Relaxed surfaces of Rb6PdGe4Cl24 (C2/m)

Miller indices refer to the conventional cell with roughly a = 12.1 Å, b = 7.1 Å, c = 25.2 Å, beta = 98.3°. A slab's termination, or an adsorbate's site, needn't be the most stable one. Unless it was free, the lattice is the bulk crystal's, which may come from another functional.

A (001) slab (24 Cl, 4 Ge, 1 Pd and 6 Rb atoms), relaxed in r2SCAN with the first 20 atoms held:
35
Lattice="6.9861 0 0 3.3674 6.121 0 0 0 38.1012" pbc="T T F"
Rb 3.749 2.217 13.555
Cl 7.28 2.419 13.719
Cl 5.629 5.213 13.719
Pd 7.403 4.376 14.951
Cl 4.158 0.213 16.183
Cl 2.191 3.54 16.183
Rb 0.702 0.415 16.346
Rb 7.819 4.623 19.138
Cl 2.522 1.491 19.287
Cl 6.254 1.476 19.271
Cl 4.308 4.768 19.271
Ge 0.924 0.546 20.639
Rb 4.375 2.586 21.907
Cl 9.637 5.697 21.923
Cl 7.872 2.437 21.952
Cl 5.93 5.723 21.952
Cl 7.816 4.621 24.972
Cl 6.123 1.504 25.345
Cl 4.269 4.64 25.345
Ge 9.445 5.584 25.904
Cl 3.569 0.194 7.947
Cl 1.891 3.033 7.947
Rb 0.073 0.043 8.034
Cl 5.17 3.056 7.975
Ge 3.531 2.087 9.255
Cl 1.933 1.143 10.612
Cl 5.183 1.157 10.632
Cl 3.512 3.984 10.632
Rb 6.985 4.13 10.765
Cl 2.617 1.547 27.115
Cl 9.243 5.465 28.011
Ge 2.408 1.424 29.219
Cl 7.595 2.366 29.801
Cl 5.734 5.514 29.801
Cl 4.035 2.386 30.169

A (001) slab (24 Cl, 4 Ge, 1 Pd and 6 Rb atoms), relaxed in r2SCAN:
35
Lattice="6.9861 0 0 3.3674 6.121 0 0 0 42.0232" pbc="T T F"
Cl 5.763 3.407 7.942
Ge 5.421 3.205 10.021
Cl 5.335 1.145 10.507
Cl 3.574 4.122 10.507
Cl 6.988 4.131 11.089
Cl 3.561 0.19 14.019
Cl 1.883 3.029 14.019
Cl 5.163 3.053 14.033
Rb 0.076 0.045 14.055
Ge 3.528 2.086 15.324
Cl 1.933 1.143 16.68
Cl 5.19 1.158 16.687
Cl 3.516 3.989 16.687
Rb 6.987 4.13 16.827
Rb 3.747 2.215 19.613
Cl 7.279 2.418 19.782
Cl 5.627 5.212 19.782
Pd 7.403 4.376 21.012
Cl 4.159 0.214 22.242
Cl 2.192 3.541 22.242
Rb 0.704 0.416 22.41
Rb 7.819 4.622 25.196
Cl 2.519 1.489 25.343
Cl 6.248 1.474 25.336
Cl 4.303 4.764 25.336
Ge 0.923 0.546 26.699
Cl 7.877 2.442 28.004
Rb 4.376 2.587 27.968
Cl 5.936 5.724 28.004
Cl 9.642 5.7 27.99
Cl 7.817 4.622 30.934
Cl 6.103 1.487 31.517
Cl 4.245 4.631 31.517
Ge 9.385 5.548 32.002
Cl 9.042 5.346 34.081

A (101) slab (72 Cl, 12 Ge, 3 Pd and 18 Rb atoms), relaxed in r2SCAN:
105
Lattice="7.1107 0 0 0 29.5805 0 0 0 33.2034" pbc="T T F"
Cl 0 7.384 7.422
Cl 1.735 10.323 7.858
Cl 5.376 10.323 7.858
Cl 1.667 14.189 8.165
Cl 5.444 14.189 8.165
Ge 0 9.254 8.423
Cl 0 16.912 8.89
Rb 3.555 17.022 9.026
Ge 0 14.748 9.609
Cl 1.938 19.713 10.251
Cl 5.173 19.713 10.251
Cl 0 8.913 10.511
Cl 0 12.604 10.504
Rb 3.555 12.582 10.567
Cl 1.638 15.326 11.234
Cl 5.473 15.326 11.234
Rb 0 22.148 11.215
Pd 3.555 20.176 11.829
Cl 1.651 25.111 11.818
Cl 5.459 25.111 11.818
Cl 0 2.035 11.946
Cl 0 27.897 12.32
Rb 0 18.03 12.408
Rb 3.555 27.761 12.461
Cl 3.555 3.824 12.882
Cl 1.825 6.791 13.079
Cl 5.286 6.791 13.079
Cl 1.91 10.753 13.194
Cl 5.201 10.753 13.194
Ge 0 25.812 13.307
Cl 1.924 20.637 13.416
Cl 5.187 20.637 13.416
Ge 3.555 5.77 13.738
Cl 3.555 13.507 13.838
Rb 0 13.733 13.788
Ge 0 1.857 14.054
Cl 0 23.721 14.255
Rb 3.555 23.459 14.361
Cl 1.734 0.827 14.703
Cl 5.377 0.827 14.703
Ge 3.555 11.376 14.669
Cl 1.635 26.476 14.807
Cl 5.475 26.476 14.807
Cl 0 3.784 14.93
Cl 1.623 16.534 15.02
Cl 5.487 16.534 15.02
Cl 3.555 9.259 15.617
Rb 0 9.278 15.7
Cl 3.555 5.59 15.842
Rb 3.555 19.124 15.987
Cl 1.913 12.017 16.215
Cl 5.198 12.017 16.215
Pd 0 17.012 16.602
Cl 1.913 22.007 16.989
Cl 5.198 22.007 16.989
Rb 3.555 14.9 17.216
Cl 3.555 28.434 17.361
Rb 0 24.746 17.503
Cl 3.555 24.764 17.587
Cl 1.623 17.49 18.184
Cl 5.487 17.49 18.184
Cl 0 0.659 18.273
Cl 1.635 7.548 18.397
Cl 5.475 7.548 18.397
Cl 1.734 3.617 18.5
Cl 5.377 3.617 18.5
Ge 3.555 22.648 18.534
Rb 3.555 10.565 18.842
Cl 0 10.302 18.948
Ge 0 2.587 19.15
Rb 0 20.291 19.415
Cl 3.555 20.517 19.365
Ge 3.555 28.254 19.466
Cl 1.924 13.387 19.787
Cl 5.187 13.387 19.787
Ge 0 8.212 19.896
Cl 1.91 23.27 20.01
Cl 5.201 23.27 20.01
Cl 1.825 27.232 20.124
Cl 5.286 27.232 20.124
Cl 3.555 0.619 20.321
Rb 3.555 6.263 20.742
Rb 0 15.994 20.796
Cl 0 6.127 20.884
Cl 0 2.408 21.257
Cl 1.651 8.913 21.385
Cl 5.459 8.913 21.385
Pd 3.555 13.848 21.375
Rb 0 11.876 21.988
Cl 1.638 18.698 21.969
Cl 5.473 18.698 21.969
Rb 3.555 21.442 22.637
Cl 0 21.42 22.699
Cl 0 25.111 22.692
Cl 1.938 14.311 22.952
Cl 5.173 14.311 22.952
Ge 0 19.276 23.595
Rb 3.555 17.002 24.177
Cl 0 17.112 24.314
Ge 0 24.77 24.78
Cl 1.667 19.835 25.038
Cl 5.444 19.835 25.038
Cl 1.735 23.701 25.346
Cl 5.376 23.701 25.346
Cl 0 26.639 25.782

A (201) slab (48 Cl, 8 Ge, 2 Pd and 12 Rb atoms), relaxed in r2SCAN:
70
Lattice="7.1107 0 0 3.5554 26.931 0 0 0 25.3745" pbc="T T F"
Cl 1.887 13.911 7.829
Cl 5.223 13.911 7.829
Cl 3.555 16.733 7.91
Rb 7.111 16.924 8.031
Cl 7.111 5.087 8.121
Cl 1.821 10.004 8.443
Cl 5.289 10.004 8.443
Cl 5.489 19.835 8.594
Cl 8.732 19.835 8.594
Cl 3.555 7.048 8.747
Cl 7.111 1.375 9.128
Ge 3.555 14.787 9.103
Rb 3.555 22.453 9.083
Cl 5.207 25.473 9.162
Cl 9.014 25.473 9.162
Rb 3.555 1.266 9.298
Ge 3.555 9.112 9.259
Pd 7.111 20.608 10.045
Ge 7.111 5.233 10.231
Cl 3.555 12.896 10.465
Rb 7.111 12.924 10.545
Ge 3.555 26.446 10.496
Cl 5.192 15.716 10.552
Cl 9.029 15.716 10.552
Cl 7.111 7.269 10.811
Cl 1.734 4.307 11.022
Cl 5.377 4.307 11.022
Rb 3.555 18.648 11.042
Cl 3.555 9.291 11.364
Cl 5.484 21.387 11.506
Cl 8.738 21.387 11.506
Cl 1.634 0.45 11.84
Cl 5.477 0.45 11.84
Cl 3.555 24.57 11.817
Rb 7.111 24.353 11.985
Rb 3.555 14.75 13.39
Cl 1.634 11.722 13.535
Cl 5.477 11.722 13.535
Cl 7.111 14.533 13.557
Cl 5.182 17.716 13.869
Cl 9.039 17.716 13.869
Cl 3.555 2.881 14.01
Rb 7.111 20.455 14.333
Cl 1.734 7.866 14.352
Cl 5.377 7.866 14.352
Cl 7.111 4.903 14.563
Cl 5.474 23.387 14.823
Cl 8.748 23.387 14.823
Rb 3.555 26.18 14.829
Ge 7.111 12.658 14.878
Cl 7.111 26.207 14.909
Ge 7.111 6.94 15.143
Pd 3.555 18.495 15.329
Ge 3.555 3.06 16.116
Rb 3.555 10.906 16.077
Cl 7.111 10.797 16.247
Cl 5.459 13.63 16.212
Cl 8.763 13.63 16.212
Rb 7.111 16.651 16.291
Ge 7.111 24.316 16.272
Cl 3.555 5.125 16.627
Cl 5.177 19.268 16.78
Cl 9.045 19.268 16.78
Cl 1.821 2.168 16.932
Cl 5.289 2.168 16.932
Cl 7.111 7.085 17.253
Rb 3.555 22.179 17.344
Cl 7.111 22.371 17.465
Cl 5.443 25.192 17.546
Cl 8.779 25.192 17.546

A (11-2) slab (48 Cl, 8 Ge, 2 Pd and 12 Rb atoms), relaxed in r2SCAN with the first 20 atoms held:
70
Lattice="6.9861 0 0 -3.2022 27.319 0 0 0 27.6671" pbc="T T F"
Ge 2.042 10.577 11.967
Ge -1.626 14.39 12.504
Cl 0.003 15.621 13.035
Cl 3.55 15.27 13.161
Cl -1.428 12.489 13.422
Cl 2.234 6.945 13.601
Cl 5.514 6.981 13.614
Rb 0.131 25.201 13.603
Rb 0.417 3.96 13.679
Rb 3.445 19.233 13.736
Cl -1.689 22.072 13.74
Cl 1.565 22.093 13.748
Cl 3.662 25.43 13.727
Cl 1.774 0.816 13.815
Cl 3.891 4.139 13.762
Cl -0.053 19.249 13.89
Cl 2.087 10.844 14.066
Ge 3.875 6.132 14.99
Pd 0 0 15.061
Ge -0.091 21.187 15.132
Cl 2.13 4.614 7.993
Cl 5.806 4.571 8.004
Cl 0.503 1.767 8.136
Cl 1.901 19.733 8.071
Cl -1.824 19.752 8.104
Rb 3.844 22.948 8.094
Cl 0.429 23.099 8.066
Rb 4.023 1.655 8.234
Cl 2.305 25.834 8.196
Cl 3.526 16.889 8.258
Rb 0.01 17.021 8.395
Ge 0.492 3.771 9.322
Pd 0.516 24.985 9.403
Ge 3.501 18.869 9.456
Cl 5.318 14.131 10.397
Cl 0.452 5.705 10.607
Cl -1.285 24.168 10.622
Rb 3.947 5.665 10.709
Cl 3.491 20.856 10.689
Cl 2.086 2.877 10.76
Cl 5.842 2.853 10.779
Rb 0.007 21.061 10.822
Cl 0.596 26.858 10.768
Cl -1.863 18.046 10.893
Cl 1.872 18.03 10.876
Rb -2.881 27.111 10.885
Cl 1.839 12.486 11.062
Cl 3.853 9.711 11.298
Cl 0.418 9.35 11.421
Rb 0.387 7.986 16.148
Cl 3.832 8.093 16.22
Cl 2.672 16.63 16.345
Cl -0.107 23.196 16.339
Rb 3.381 23.312 16.281
Cl 1.992 26.489 16.286
Cl 0.092 1.894 16.385
Rb 3.633 2.064 16.358
Cl 2.228 5.224 16.357
Cl 5.482 5.25 16.377
Cl -1.73 20.342 16.478
Cl 1.582 20.389 16.48
Cl -0.228 14.2 16.664
Cl 5.516 10.973 16.903
Cl 1.778 11.587 17.775
Ge -0.177 12.417 17.788
Ge 2.119 17.008 18.366
Cl 0.092 17.559 18.498
Cl 3.376 18.493 19.182
Cl 2.428 15.196 19.439
Cl -0.795 12.779 19.772
